Relaxed structures from a DFT study of Si on In's site next to a vacancy of Ga in InGaAs2 (P-4m2)

They can include metastable forms and reference structures, such as a clean host or a free molecule. Learned potentials proposed many of the starting structures, and made any amorphous part.

The perfect supercell (128 As, 64 Ga and 64 In atoms), relaxed in HSEsol:
256
Lattice="-16.4762 0 11.735 16.4762 0 11.735 0 16.4762 -11.735" pbc="T T T"
As -0.001 14.417 -10.155
Ga -2.06 14.417 -8.801
Ga 2.059 14.417 -8.801
In -0.001 8.238 -5.867
In -4.12 12.357 -5.867
In -0.001 12.357 -5.867
In 4.119 12.357 -5.867
As -0.001 6.179 -4.287
As -4.12 10.298 -4.287
As -0.001 10.298 -4.287
As 4.119 10.298 -4.287
As -8.239 14.417 -4.287
As -4.12 14.417 -4.287
As -0.001 14.417 -4.287
As 4.119 14.417 -4.287
As 8.238 14.417 -4.287
Ga -2.06 6.179 -2.933
Ga 2.059 6.179 -2.934
Ga -6.179 10.298 -2.933
Ga -2.06 10.298 -2.933
Ga 2.059 10.298 -2.934
Ga 6.178 10.298 -2.933
Ga -10.298 14.417 -2.934
Ga -6.179 14.417 -2.934
Ga -2.06 14.417 -2.933
Ga 2.059 14.417 -2.933
Ga 6.178 14.417 -2.933
Ga 10.297 14.417 -2.934
As -2.06 8.238 -1.58
As 2.059 8.238 -1.58
As -6.179 12.357 -1.58
As -2.06 12.357 -1.58
As 2.059 12.357 -1.58
As 6.178 12.357 -1.58
In -0.001 0 0
In -4.12 4.119 0
In -0.001 4.119 0
In 4.119 4.119 0
In -8.239 8.238 0
In -4.119 8.238 0
In 0 8.238 0
In 4.119 8.238 0
In 8.238 8.238 0
In -12.358 12.357 0
In -8.239 12.357 0
In -4.119 12.357 0
In -0.001 12.357 0
In 4.118 12.357 0
In 8.238 12.357 0
In 12.357 12.357 0
As -4.12 2.06 1.581
As -0.001 2.06 1.581
As 4.119 2.059 1.581
As -8.239 6.179 1.581
As -4.12 6.179 1.581
As -0.001 6.179 1.581
As 4.119 6.178 1.58
As 8.238 6.178 1.58
As -12.358 10.298 1.581
As -8.239 10.298 1.581
As -4.12 10.298 1.581
As -0.001 10.298 1.581
As 4.119 10.298 1.581
As 8.238 10.298 1.58
As 12.356 10.298 1.58
As -12.358 14.417 1.58
As -8.239 14.417 1.581
As -4.12 14.417 1.58
As -0.001 14.417 1.581
As 4.118 14.417 1.581
As 8.237 14.417 1.581
As 12.357 14.417 1.581
Ga -6.179 2.059 2.934
Ga -2.06 2.059 2.934
Ga 2.059 2.059 2.934
Ga 6.178 2.06 2.934
Ga -10.298 6.178 2.934
Ga -6.179 6.179 2.934
Ga -2.06 6.179 2.934
Ga 2.059 6.179 2.934
Ga 6.178 6.178 2.934
Ga 10.297 6.178 2.934
Ga -14.417 10.298 2.934
Ga -10.298 10.298 2.934
Ga -6.179 10.298 2.934
Ga -2.06 10.298 2.934
Ga 2.059 10.298 2.934
Ga 6.178 10.298 2.934
Ga 10.297 10.297 2.934
Ga 14.416 10.298 2.934
Ga -10.298 14.417 2.934
Ga -6.179 14.417 2.934
Ga -2.06 14.417 2.934
Ga 2.059 14.417 2.934
Ga 6.178 14.417 2.934
Ga 10.297 14.416 2.934
As -2.06 0 4.287
As 2.059 0 4.287
As -6.179 4.119 4.287
As -2.06 4.119 4.287
As 2.059 4.119 4.287
As 6.178 4.119 4.288
As -10.298 8.238 4.287
As -6.179 8.238 4.287
As -2.06 8.238 4.287
As 2.059 8.238 4.287
As 6.178 8.238 4.287
As 10.297 8.238 4.287
As -14.417 12.357 4.287
As -10.298 12.357 4.287
As -6.179 12.357 4.287
As -2.06 12.357 4.287
As 2.059 12.357 4.288
As 6.178 12.357 4.287
As 10.297 12.357 4.287
As 14.416 12.357 4.287
In -8.239 0 5.868
In -4.12 0 5.868
In -0.001 0 5.868
In 4.118 0 5.868
In 8.237 0 5.868
In -12.358 4.119 5.868
In -8.239 4.119 5.868
In -4.12 4.119 5.868
In -0.001 4.119 5.868
In 4.118 4.119 5.868
In 8.237 4.119 5.868
In 12.356 4.119 5.868
In -12.358 8.238 5.868
In -8.239 8.238 5.868
In -4.12 8.238 5.868
In -0.001 8.238 5.868
In 4.118 8.238 5.868
In 8.237 8.238 5.868
In 12.356 8.238 5.868
In -8.239 12.357 5.868
In -4.12 12.357 5.868
In -0.001 12.357 5.868
In 4.119 12.357 5.868
In 8.237 12.357 5.868
As -12.358 2.059 7.448
As -8.239 2.06 7.448
As -4.119 2.059 7.448
As -0.001 2.06 7.448
As 4.119 2.059 7.448
As 8.238 2.059 7.448
As 12.357 2.059 7.448
As -12.358 6.178 7.448
As -8.239 6.179 7.448
As -4.12 6.179 7.448
As 0 6.179 7.448
As 4.119 6.179 7.448
As 8.238 6.179 7.448
As 12.357 6.178 7.448
As -8.239 10.298 7.448
As -4.12 10.298 7.448
As -0.001 10.298 7.448
As 4.119 10.298 7.448
As 8.238 10.298 7.448
As -4.12 14.416 7.448
As -0.001 14.417 7.448
As 4.118 14.417 7.448
Ga -14.417 2.06 8.802
Ga -10.298 2.059 8.801
Ga -6.179 2.059 8.801
Ga -2.06 2.06 8.801
Ga 2.059 2.06 8.802
Ga 6.178 2.059 8.802
Ga 10.297 2.059 8.802
Ga 14.416 2.059 8.802
Ga -10.298 6.178 8.801
Ga -6.179 6.179 8.801
Ga -2.06 6.179 8.801
Ga 2.059 6.179 8.801
Ga 6.178 6.178 8.802
Ga 10.297 6.179 8.802
Ga -6.179 10.298 8.801
Ga -2.06 10.298 8.801
Ga 2.059 10.298 8.801
Ga 6.178 10.298 8.802
Ga -2.06 14.417 8.802
Ga 2.059 14.417 8.802
As -10.298 0 10.155
As -6.179 0 10.155
As -2.06 0 10.155
As 2.059 0 10.155
As 6.178 0 10.155
As 10.297 0 10.155
As -14.417 4.119 10.155
As -10.298 4.119 10.155
As -6.179 4.119 10.155
As -2.06 4.119 10.155
As 2.059 4.119 10.155
As 6.178 4.119 10.155
As 10.297 4.119 10.155
As 14.416 4.119 10.155
As -10.298 8.238 10.155
As -6.179 8.238 10.155
As -2.06 8.238 10.155
As 2.059 8.238 10.155
As 6.178 8.238 10.155
As 10.297 8.238 10.155
As -6.179 12.357 10.155
As -2.06 12.357 10.155
As 2.059 12.357 10.155
As 6.178 12.357 10.155
In -12.358 0 11.735
In -8.238 0 11.735
In -4.12 0 11.735
In -0.001 0 11.735
In 4.118 0 11.735
In 8.238 0 11.735
In 12.356 0 11.735
In -8.239 4.119 11.735
In -4.12 4.119 11.735
In -0.001 4.119 11.735
In 4.119 4.119 11.735
In 8.238 4.119 11.735
In -4.12 8.238 11.735
In 0 8.238 11.735
In 4.119 8.238 11.735
In -0.001 12.357 11.735
As -8.239 2.059 13.315
As -4.12 2.06 13.315
As -0.001 2.06 13.316
As 4.118 2.06 13.316
As 8.237 2.059 13.316
As -4.12 6.178 13.315
As -0.001 6.179 13.315
As 4.118 6.179 13.316
As -0.001 10.298 13.316
Ga -6.179 2.06 14.669
Ga -2.06 2.06 14.669
Ga 2.059 2.06 14.669
Ga 6.178 2.059 14.669
Ga -2.06 6.179 14.669
Ga 2.059 6.179 14.669
As -10.298 0 16.022
As -6.179 0 16.022
As -2.06 0 16.022
As 2.059 0 16.023
As 6.178 0 16.022
As 10.297 0 16.022
As -6.179 4.119 16.022
As -2.06 4.119 16.023
As 2.059 4.119 16.023
As 6.178 4.119 16.022
As -2.06 8.238 16.022
As 2.059 8.238 16.022
In -4.12 0 17.603
In -0.001 0 17.603
In 4.118 0 17.603
In -0.001 4.119 17.603
As -0.001 2.059 19.183
As -2.06 0 21.89
As 2.059 0 21.89

A periodic cell (128 As, 63 Ga, 63 In and 1 Si atoms), relaxed in HSEsol:
255
Lattice="-16.4762 0 11.735 16.4762 0 11.735 0 16.4762 -11.735" pbc="T T T"
As 0.126 14.681 -10.173
As 2.06 16.432 -7.525
As -2.074 16.471 -7.462
In 0.112 12.411 -5.995
In -4.06 12.389 -5.918
In 4.102 16.447 -5.915
In -8.253 16.472 -5.852
In 0.019 16.467 -5.922
As 0.002 6.194 -4.295
As -4.102 10.326 -4.321
As 4.122 10.304 -4.304
As 0.027 10.353 -4.35
As -8.262 14.417 -4.266
As -4.121 14.42 -4.296
As 0.012 14.415 -4.326
As 4.124 14.39 -4.323
As 8.25 14.413 -4.282
Ga -6.164 10.31 -2.951
Ga -2.037 10.33 -2.975
Ga 2.061 10.308 -2.96
Ga -2.049 14.419 -2.959
Ga 2.069 14.421 -2.965
Ga 6.172 14.408 -2.953
Ga -2.061 6.206 -2.949
Ga 2.06 6.192 -2.939
Ga -10.322 14.411 -2.895
Ga -6.185 14.417 -2.935
Ga 10.305 14.416 -2.925
As 2.059 8.25 -1.589
As -2.048 8.267 -1.604
As -6.173 12.357 -1.583
As -2.051 12.367 -1.594
As 2.061 12.363 -1.596
As 6.178 12.356 -1.585
As -6.211 16.471 -1.57
As -2.065 16.471 -1.588
As 2.061 16.47 -1.589
As 6.187 16.467 -1.588
As -10.409 16.44 -1.5
In -4.134 4.132 0
In -0.015 4.092 -0.026
In -8.231 8.236 -0.001
In 0.001 8.223 -0.008
In 4.119 8.238 -0.003
In 8.24 8.239 0.004
In -4.109 8.25 -0.013
In -8.233 12.352 0.005
In -4.11 12.36 -0.007
In 0.008 12.352 -0.01
In 4.115 12.356 -0.009
In 8.233 12.357 0.001
In 12.355 12.358 0
Si 16.403 16.438 0.014
In -8.286 16.459 0.012
In -4.132 16.472 -0.005
In 4.123 16.472 -0.008
In 8.25 16.474 -0.003
In -12.351 12.429 0.109
In -12.467 16.345 0.165
As -0.023 1.912 1.428
As 4.124 2.045 1.579
As -4.144 2.071 1.578
As -0.006 6.146 1.57
As -8.245 6.172 1.583
As -4.123 6.19 1.578
As 4.118 6.174 1.579
As 8.24 6.177 1.587
As -12.339 10.284 1.582
As -8.223 10.291 1.585
As -4.109 10.302 1.578
As 0.004 10.288 1.576
As 4.119 10.299 1.581
As 8.234 10.302 1.587
As 12.366 10.304 1.586
As -8.242 14.402 1.593
As -4.119 14.415 1.58
As -0.001 14.415 1.574
As 4.111 14.414 1.578
As 8.22 14.418 1.583
As 12.322 14.417 1.576
As -12.541 14.35 1.862
Ga 14.457 14.492 2.794
Ga -2.07 2.014 2.893
Ga 2.048 1.996 2.886
Ga 6.179 2.04 2.949
Ga -10.303 6.165 2.948
Ga -6.185 6.179 2.938
Ga -2.062 6.175 2.93
Ga 2.055 6.17 2.923
Ga 6.178 6.178 2.938
Ga 10.303 6.175 2.942
Ga -10.287 10.294 2.94
Ga -6.165 10.301 2.941
Ga -2.053 10.297 2.935
Ga 2.061 10.295 2.934
Ga 6.173 10.306 2.945
Ga 10.301 10.304 2.933
Ga -10.333 14.372 2.92
Ga -6.178 14.41 2.943
Ga -2.057 14.416 2.933
Ga 2.054 14.414 2.934
Ga 6.163 14.416 2.942
Ga 10.274 14.42 2.938
Ga -14.378 10.361 2.975
As -14.338 12.55 4.067
As -2.045 4.09 4.245
As 2.026 4.083 4.241
As 14.474 12.432 4.21
As -6.191 4.117 4.299
As 6.175 4.113 4.285
As -10.291 8.226 4.291
As -6.173 8.239 4.293
As -2.054 8.235 4.289
As 2.057 8.23 4.286
As 6.175 8.241 4.292
As 10.297 8.243 4.288
As -10.272 12.335 4.312
As -6.154 12.359 4.307
As -2.051 12.358 4.293
As 2.064 12.357 4.295
As 6.167 12.366 4.311
As 10.306 12.363 4.293
As -10.284 16.449 4.282
As -6.17 16.471 4.296
As 2.056 16.474 4.292
As 6.162 16.472 4.304
In -4.106 4.105 5.848
In 4.093 4.095 5.835
In -12.421 12.334 5.788
In -4.125 0.006 5.863
In -12.378 4.09 5.903
In -8.252 4.101 5.891
In -0.006 4.113 5.856
In 8.236 4.115 5.866
In 12.369 4.111 5.881
In -12.356 8.234 5.866
In -8.236 8.23 5.872
In -4.112 8.242 5.874
In 0.003 8.244 5.875
In 4.115 8.241 5.873
In 8.236 8.246 5.871
In -16.463 8.258 5.855
In 12.368 8.252 5.853
In -8.221 12.345 5.881
In -4.095 12.373 5.897
In 0.005 12.354 5.878
In 4.105 12.378 5.906
In 8.242 12.363 5.877
In -8.238 16.469 5.868
In -0.001 16.474 5.874
In 4.103 16.466 5.891
As -0.001 2.049 7.428
As 4.107 2.04 7.424
As -4.133 2.06 7.45
As 8.243 2.055 7.447
As -4.109 6.169 7.438
As 0 6.174 7.441
As 4.108 6.161 7.428
As 8.238 6.178 7.441
As 12.356 6.19 7.437
As -12.408 2.025 7.507
As -8.277 2.04 7.484
As 12.378 2.047 7.476
As -12.354 6.173 7.452
As -8.235 6.171 7.455
As -8.228 10.285 7.457
As -4.107 10.302 7.462
As 0.011 10.301 7.465
As 4.114 10.3 7.463
As 8.233 10.305 7.459
As -4.086 14.44 7.491
As 0 14.418 7.462
As 4.073 14.436 7.511
Ga 2.055 2.05 8.789
Ga 6.174 2.045 8.787
Ga -6.196 2.054 8.811
Ga -2.064 2.051 8.793
Ga 10.3 2.063 8.804
Ga 14.444 2.081 8.829
Ga -10.296 6.174 8.808
Ga -6.17 6.171 8.801
Ga -2.056 6.179 8.803
Ga 2.059 6.176 8.798
Ga 6.173 6.167 8.787
Ga 10.298 6.187 8.795
Ga -10.3 10.3 8.793
Ga -6.173 10.29 8.81
Ga -2.048 10.303 8.82
Ga 2.064 10.31 8.835
Ga 6.17 10.301 8.823
Ga -14.474 2.046 8.872
Ga -10.343 2.027 8.854
Ga -2.022 14.409 8.855
Ga 2.005 14.403 8.883
As -2.055 4.115 10.15
As 2.057 4.113 10.147
As 6.169 4.108 10.143
As 14.4 4.15 10.149
As 6.183 8.224 10.149
As 10.305 8.248 10.144
As 10.327 0.005 10.157
As -14.418 4.134 10.163
As -10.298 4.113 10.165
As -6.179 4.115 10.161
As 10.289 4.127 10.151
As -10.296 8.238 10.155
As -6.17 8.23 10.161
As -2.048 8.239 10.165
As 2.064 8.234 10.161
As -6.18 12.353 10.157
As -2.033 12.356 10.194
As 2.071 12.355 10.223
As 6.157 12.357 10.195
As 1.877 16.466 10.333
In -0.001 0.003 11.727
In -12.356 4.108 11.739
In -8.237 4.113 11.747
In -4.114 4.117 11.736
In 0.002 4.138 11.736
In 4.115 4.112 11.731
In 8.227 4.116 11.732
In -4.111 8.242 11.743
In 4.129 8.235 11.735
In 12.373 0.002 11.758
In 0.011 8.301 11.753
In 0.01 12.521 11.81
As -8.24 2.05 13.321
As -4.116 2.055 13.314
As 0 2.067 13.31
As 4.114 2.053 13.315
As 8.223 2.057 13.316
As -4.113 6.178 13.32
As 0.006 6.209 13.311
As 4.123 6.17 13.315
As 0.035 10.38 13.318
Ga -6.176 2.052 14.671
Ga -2.056 2.062 14.668
Ga 2.055 2.058 14.669
Ga 6.166 2.052 14.679
Ga 10.276 2.061 14.677
Ga -2.051 6.192 14.671
Ga 2.065 6.187 14.669
Ga -2.03 10.333 14.654
As -2.056 0 16.024
As 10.28 0.002 16.03
As -6.171 4.11 16.031
As -2.056 4.123 16.022
As 2.062 4.118 16.025
As 6.162 4.101 16.047
As -2.048 8.262 16.009
As 2.07 8.251 16.013
In -4.111 -0.001 17.611
In 0.003 4.129 17.603
As -0.002 2.062 19.188
As -1.943 0.026 21.995

A periodic cell (128 As, 63 Ga, 63 In and 1 Si atoms, charge -1, net moment 1 μB), relaxed in HSEsol:
255
Lattice="-16.4762 0 11.735 16.4762 0 11.735 0 16.4762 -11.735" pbc="T T T"
As 0.128 14.653 -10.2
As 2.097 16.236 -7.679
As -2.028 16.465 -7.456
In 0.146 12.387 -6
In 0.144 16.471 -5.984
In 0.009 8.253 -5.87
In -4.052 12.387 -5.923
In -8.241 16.473 -5.856
As 0.026 14.422 -4.356
As 0 6.188 -4.288
As -4.102 10.327 -4.318
As 0.017 10.347 -4.339
As 4.115 10.32 -4.311
As -8.259 14.419 -4.266
As -4.112 14.419 -4.301
As 4.115 14.418 -4.346
As 8.245 14.418 -4.285
Ga -6.163 10.311 -2.95
Ga -2.036 10.322 -2.97
Ga 2.058 10.303 -2.959
Ga -2.025 14.421 -2.981
Ga 2.069 14.418 -2.982
Ga 6.152 14.417 -2.97
Ga -2.06 6.198 -2.94
Ga 2.06 6.186 -2.934
Ga 6.165 10.304 -2.948
Ga -10.323 14.416 -2.897
Ga -6.176 14.418 -2.94
Ga 10.299 14.417 -2.929
As 2.059 8.247 -1.586
As -2.052 8.261 -1.597
As -6.176 12.361 -1.582
As -2.048 12.37 -1.601
As 2.06 12.364 -1.601
As 6.172 12.364 -1.594
As -6.203 16.473 -1.575
As -2.057 16.468 -1.597
As 2.063 16.471 -1.599
As 6.187 16.469 -1.592
As -10.392 16.458 -1.518
In -4.13 4.126 0.003
In -0.007 4.066 -0.009
In 4.122 4.11 0.015
In -8.235 8.241 0
In -4.111 8.247 -0.009
In 0.001 8.213 -0.004
In 4.118 8.24 -0.002
In 8.237 8.24 0.001
In 0.008 12.349 -0.014
In -8.237 12.357 0.007
In -4.105 12.363 -0.013
In 4.112 12.358 -0.014
In 8.226 12.36 -0.006
In 12.352 12.359 -0.001
Si 16.403 16.43 0.02
In -8.277 16.468 0.008
In -4.122 16.473 -0.013
In 4.12 16.473 -0.015
In 12.378 16.473 0.025
In -12.374 12.374 0.084
In -12.451 16.416 0.139
As 0.003 1.894 1.448
As -4.138 2.066 1.58
As 4.113 2.07 1.605
As -0.003 6.137 1.57
As -8.246 6.177 1.585
As -4.121 6.187 1.58
As 4.118 6.182 1.581
As 8.24 6.179 1.585
As -12.362 10.273 1.603
As -8.228 10.297 1.587
As -4.11 10.305 1.576
As 0.004 10.286 1.573
As 4.118 10.304 1.579
As 8.231 10.304 1.584
As 12.362 10.303 1.585
As -8.235 14.413 1.592
As -4.114 14.418 1.577
As 0.001 14.414 1.571
As 4.112 14.416 1.575
As 8.221 14.418 1.581
As 12.332 14.414 1.581
As -12.421 14.376 1.736
Ga 14.476 14.488 2.797
Ga -2.054 1.997 2.886
Ga -10.308 6.173 2.949
Ga -6.185 6.18 2.936
Ga -2.058 6.164 2.931
Ga 2.056 6.163 2.933
Ga 6.177 6.175 2.939
Ga 10.303 6.176 2.939
Ga -10.297 10.308 2.937
Ga -6.167 10.307 2.938
Ga -2.053 10.294 2.933
Ga 2.06 10.295 2.935
Ga 6.171 10.306 2.943
Ga 10.298 10.305 2.931
Ga -6.171 14.417 2.942
Ga -2.053 14.416 2.931
Ga 2.055 14.413 2.932
Ga 6.163 14.418 2.94
Ga 10.28 14.419 2.934
Ga 2.066 1.929 2.994
Ga -14.404 10.362 3.026
Ga -10.302 14.406 2.958
As -14.363 12.565 4.036
As -2.035 4.079 4.243
As 2.03 4.084 4.241
As 14.485 12.427 4.218
As -6.186 4.117 4.294
As 6.172 4.112 4.287
As -10.299 8.237 4.29
As -6.177 8.241 4.288
As -2.055 8.23 4.284
As 2.057 8.232 4.283
As 6.175 8.242 4.291
As 10.297 8.243 4.287
As -10.297 12.347 4.314
As -6.161 12.364 4.306
As -2.053 12.358 4.292
As 2.062 12.358 4.294
As 6.167 12.367 4.31
As 10.308 12.363 4.293
As -10.309 16.472 4.313
As 2.058 16.471 4.292
As 6.168 16.474 4.304
In 3.996 0.015 5.785
In -4.097 4.1 5.841
In 4.088 4.092 5.844
In -12.47 12.353 5.777
In -4.092 0.001 5.85
In 8.23 0 5.868
In -12.378 4.095 5.903
In -8.248 4.107 5.883
In 0.005 4.104 5.863
In 8.233 4.116 5.865
In 12.368 4.112 5.882
In -12.365 8.244 5.869
In -8.242 8.236 5.867
In -4.116 8.237 5.867
In 0.002 8.238 5.871
In 4.114 8.239 5.872
In 8.237 8.245 5.87
In 12.368 8.252 5.855
In -8.238 12.353 5.873
In -4.1 12.374 5.894
In 0.004 12.353 5.878
In 4.104 12.377 5.905
In 8.244 12.364 5.875
In 0 16.473 5.875
In 4.108 16.47 5.89
As 0.01 2.024 7.411
As 4.116 2.04 7.431
As -4.121 2.054 7.443
As -4.108 6.165 7.433
As 0 6.171 7.441
As 4.109 6.164 7.431
As 8.237 6.179 7.444
As 12.357 6.189 7.441
As -12.406 2.03 7.505
As -8.266 2.047 7.473
As 12.378 2.049 7.476
As 8.244 2.06 7.451
As -12.356 6.178 7.451
As -8.236 6.176 7.451
As -8.236 10.292 7.452
As -4.117 10.296 7.452
As 0.004 10.296 7.459
As 4.113 10.299 7.46
As 8.234 10.305 7.457
As -4.089 14.44 7.489
As 0 14.417 7.464
As 4.074 14.438 7.508
Ga -10.332 2.04 8.841
Ga -2.043 2.047 8.778
Ga -6.185 2.055 8.802
Ga 2.058 2.06 8.783
Ga 6.169 2.054 8.788
Ga 10.299 2.065 8.806
Ga 14.443 2.078 8.831
Ga -10.298 6.177 8.806
Ga -6.169 6.172 8.795
Ga -2.054 6.178 8.801
Ga 2.058 6.179 8.801
Ga 6.17 6.172 8.79
Ga 10.297 6.187 8.797
Ga -6.181 10.292 8.804
Ga -2.059 10.295 8.809
Ga 2.059 10.304 8.828
Ga 6.17 10.301 8.819
Ga -14.475 2.046 8.873
Ga -2.025 14.407 8.855
Ga 2.007 14.405 8.886
As -2.052 4.11 10.143
As 6.173 4.114 10.148
As 10.303 8.249 10.147
As 10.329 0.004 10.158
As -14.416 4.131 10.168
As -10.3 4.118 10.164
As -6.176 4.116 10.156
As 2.057 4.116 10.15
As 10.292 4.127 10.155
As 14.407 4.143 10.157
As -10.299 8.243 10.152
As -6.173 8.231 10.157
As -2.051 8.236 10.162
As 2.061 8.234 10.162
As 6.179 8.228 10.153
As -2.048 12.343 10.177
As 2.049 12.345 10.21
As -6.183 12.354 10.155
As 6.157 12.358 10.19
As 1.875 16.47 10.329
In 0.006 0.001 11.72
In 8.248 -0.002 11.728
In -8.235 4.115 11.741
In -4.109 4.117 11.73
In 0.001 4.138 11.735
In 4.115 4.114 11.732
In 8.228 4.12 11.735
In -4.114 8.244 11.74
In 4.124 8.239 11.744
In 0.006 8.302 11.755
In -0.017 12.509 11.8
As -8.234 2.056 13.32
As -4.112 2.055 13.31
As 0.002 2.063 13.307
As 4.115 2.051 13.313
As 8.225 2.057 13.316
As -4.114 6.177 13.316
As 0.003 6.205 13.31
As 4.119 6.168 13.316
As 0.031 10.372 13.319
Ga -10.294 2.037 14.679
Ga -6.171 2.053 14.669
Ga -2.053 2.062 14.666
Ga 2.056 2.053 14.669
Ga 6.166 2.055 14.677
Ga 10.28 2.058 14.675
Ga -2.052 6.195 14.671
Ga 2.06 6.177 14.673
Ga -2.031 10.338 14.654
As -6.172 0 16.033
As -2.055 0 16.024
As 10.297 0 16.03
As -6.171 4.112 16.031
As -2.057 4.124 16.021
As 2.06 4.109 16.025
As 6.162 4.105 16.045
As 2.06 8.229 16.017
As -2.049 8.263 16.011
In -4.111 0 17.611
In 0.002 4.128 17.603
As -0.004 2.062 19.187
As -1.94 0.025 21.993
